Relaxed crystal structures

ThC6 (R-3m), relaxed in r2SCAN:
{"group": "R-3m", "cell": {"a": 4.314, "c": 14.173}, "sites": [["Th", "3a", 0, 0, 0], ["C", "18g", 0.3336, 0, 0.5]]}

ThNb4C4 (I4/m), relaxed in r2SCAN:
{"group": "I4/m", "cell": {"a": 8.664, "c": 3.366}, "sites": [["Th", "2a", 0, 0, 0], ["Nb", "8h", 0.1733, 0.3721, 0], ["C", "8h", 0.3989, 0.2727, 0]]}

ThNb4C5 (C2/m), relaxed in r2SCAN:
{"group": "C2/m", "cell": {"a": 12.088, "b": 3.289, "c": 9.01, "beta": 133.88}, "sites": [["Th", "2a", 0, 0, 0], ["Nb", "4i", 0.3666, 0, 0.1865], ["Nb", "4i", 0.1625, 0, 0.5398], ["C", "4i", 0.2729, 0, 0.8692], ["C", "4i", 0.393, 0, 0.6785], ["C", "2d", 0, 0.5, 0.5]]}

ThNb4C5 (R-3m), relaxed in r2SCAN:
{"group": "R-3m", "cell": {"a": 3.236, "c": 41.056}, "sites": [["Th", "3a", 0, 0, 0], ["Nb", "6c", 0, 0, 0.198], ["Nb", "6c", 0, 0, 0.4062], ["C", "6c", 0, 0, 0.1047], ["C", "6c", 0, 0, 0.2898], ["C", "3b", 0, 0, 0.5]]}
